Relaxed structures from a DFT study of the aqueous equilibrium [Ga(H2O)6]³⁺ + CH4N2S ⇌ [Ga(CH4N2S)(H2O)5]³⁺ + H2O; ligand, in any protonation state: thiourea

They can include metastable forms and fragments. Learned potentials proposed many of the starting structures.

A dissolved species (1 C, 1 Ga, 14 H, 2 N, 5 O and 1 S atoms, charge +3, singlet), relaxed in B3LYP-D4 in a continuum of water:
24
pbc="F F F"
Ga 0.36 -0.002 -0.787
N -2.399 -1.558 2.341
C -1.807 -0.617 1.615
N -1.379 0.499 2.182
S -1.703 -0.893 -0.111
H -2.593 -1.416 3.332
H -2.68 -2.44 1.921
H -1.431 0.623 3.193
H -0.977 1.25 1.624
O -0.092 1.892 -0.149
O 2.096 0.721 -1.564
O -0.427 0.324 -2.637
O 0.991 -1.8 -1.478
O 1.369 -0.307 0.946
H 2.799 0.951 -0.931
H 0.127 0.066 -3.396
H -0.757 2.376 -0.674
H 1.909 -1.84 -1.802
H 1.683 0.476 1.432
H 0.859 -2.58 -0.908
H 2.125 -0.918 0.881
H 2.016 1.472 -2.179
H -0.753 1.223 -2.823
H 0.662 2.499 -0.03

A dissolved species (1 C, 1 Ga, 14 H, 2 N, 5 O and 1 S atoms, charge +3, singlet), relaxed in B3LYP-D4 in a continuum of water:
24
pbc="F F F"
Ga -0.365 -0.817 -0.129
N 2.321 2.777 -1.235
C 1.627 1.91 -0.504
N 1.184 2.257 0.694
S 1.385 0.331 -1.212
H 2.629 2.545 -2.176
H 2.563 3.697 -0.868
H 1.35 3.197 1.05
H 0.712 1.585 1.298
O -0.171 -0.069 1.758
O -1.837 -2.016 0.61
O -0.709 -1.746 -1.9
O 0.869 -2.364 0.331
O -1.806 0.549 -0.528
H -2.235 -1.763 1.461
H 0.338 -0.615 2.385
H 0.477 -3.078 0.866
H -2.647 0.441 -0.047
H -0.821 -2.713 -1.878
H -0.998 0.183 2.21
H -2.571 -2.239 0.01
H -1.585 1.497 -0.49
H 1.734 -2.159 0.729
H -1.44 -1.388 -2.435

A dissolved species (1 C, 1 Ga, 14 H, 2 N, 5 O and 1 S atoms, charge +3, singlet), relaxed in B3LYP-D4 in a continuum of water:
24
pbc="F F F"
Ga -0.51 0.718 -0.173
N 3.243 -1.423 1.413
C 1.973 -1.217 1.077
N 1.201 -2.237 0.734
S 1.416 0.437 1.155
H 3.862 -0.646 1.628
H 3.624 -2.367 1.468
H 0.207 -2.108 0.549
H 1.583 -3.181 0.697
O -2.154 1.239 -1.254
O -1.409 -1.086 0.146
O -1.519 1.536 1.392
O 0.284 0.029 -1.906
O 0.155 2.593 -0.581
H -2.015 1.801 -2.037
H -2.77 0.534 -1.52
H -1.828 -1.508 -0.627
H -2.06 -1.118 0.873
H -2.436 1.805 1.199
H -1.545 1.048 2.234
H -0.346 -0.152 -2.627
H 0.906 -0.72 -1.89
H 0.632 2.705 -1.423
H -0.493 3.318 -0.526

A dissolved species (1 C, 1 Ga, 14 H, 2 N, 5 O and 1 S atoms, charge +3, singlet), relaxed in B3LYP-D4 in a continuum of water:
24
pbc="F F F"
Ga -0.143 0.833 -0.32
N 1.957 -3.284 -0.178
C 1.276 -2.208 0.207
N 0.457 -2.277 1.245
S 1.558 -0.75 -0.713
H 2.554 -3.263 -0.999
H 1.9 -4.155 0.349
H -0.007 -1.445 1.609
H 0.327 -3.159 1.739
O -0.595 0.403 1.621
O -1.477 2.364 -0.197
O 1.223 2.207 0.291
O 0.182 1.482 -2.216
O -1.683 -0.329 -0.937
H -1.542 0.379 1.855
H -0.149 0.944 2.298
H -1.966 2.583 -1.01
H -2.128 2.34 0.526
H 0.86 3.076 0.544
H 1.843 1.949 0.997
H 0.247 2.445 -2.352
H -0.43 1.143 -2.895
H -1.685 -1.279 -0.723
H -2.58 0.001 -0.742

A dissolved species with 12 outer waters (1 C, 1 Ga, 38 H, 2 N, 17 O and 1 S atoms, charge +3, singlet), relaxed in B3LYP-D4 in a continuum of water:
60
pbc="F F F"
Ga -0.127 -0.638 -0.783
N -2.247 -2.278 2.511
C -2.225 -1.334 1.58
N -2.346 -0.056 1.919
S -2.112 -1.806 -0.103
H -2.279 -2.008 3.496
H -2.023 -3.248 2.27
H -2.301 0.202 2.907
H -2.192 0.659 1.21
O -0.881 1.173 -0.272
O 1.537 0.295 -1.481
O -0.852 -0.521 -2.658
O 0.735 -2.401 -1.295
O 0.81 -0.783 0.993
H 2.184 0.52 -0.765
H -0.187 -0.736 -3.382
H -1.326 1.592 -1.058
H 1.564 -2.34 -1.842
H 0.653 -0.197 1.788
H 0.944 -2.954 -0.499
H 0.94 -1.715 1.297
H 1.346 1.16 -1.931
H -1.223 0.38 -2.855
H -0.169 1.829 0.016
O 2.873 -2.24 -2.918
H 3.585 -1.647 -2.627
H 3.311 -3.069 -3.17
O -1.501 -0.4 4.766
H -0.688 -0.029 4.356
H -1.653 0.132 5.561
O 0.991 2.805 -2.389
H 1.01 3.168 -1.48
H 1.647 3.311 -2.894
O 1.083 -3.457 1.166
H 1.891 -3.915 1.443
H 0.325 -4.027 1.448
O 3.163 1.181 0.503
H 3.255 0.58 1.259
H 4.061 1.485 0.298
O 0.877 -1.177 -4.542
H 1.198 -0.421 -5.057
H 1.666 -1.524 -4.068
O 0.967 2.91 0.427
H 1.781 2.383 0.583
H 0.651 3.198 1.312
O -0.141 3.295 2.928
H -1.1 3.443 2.902
H 0.195 3.916 3.594
O -1.14 -4.902 1.862
H -1.048 -5.543 2.585
H -1.507 -5.411 1.121
O 0.583 0.644 3.22
H 0.333 1.596 3.129
H 1.462 0.651 3.63
O -1.637 2.023 -2.685
H -2.387 2.543 -3.065
H -0.806 2.525 -2.823
O -3.793 3.347 -3.709
H -3.637 3.75 -4.578
H -4.097 4.081 -3.152
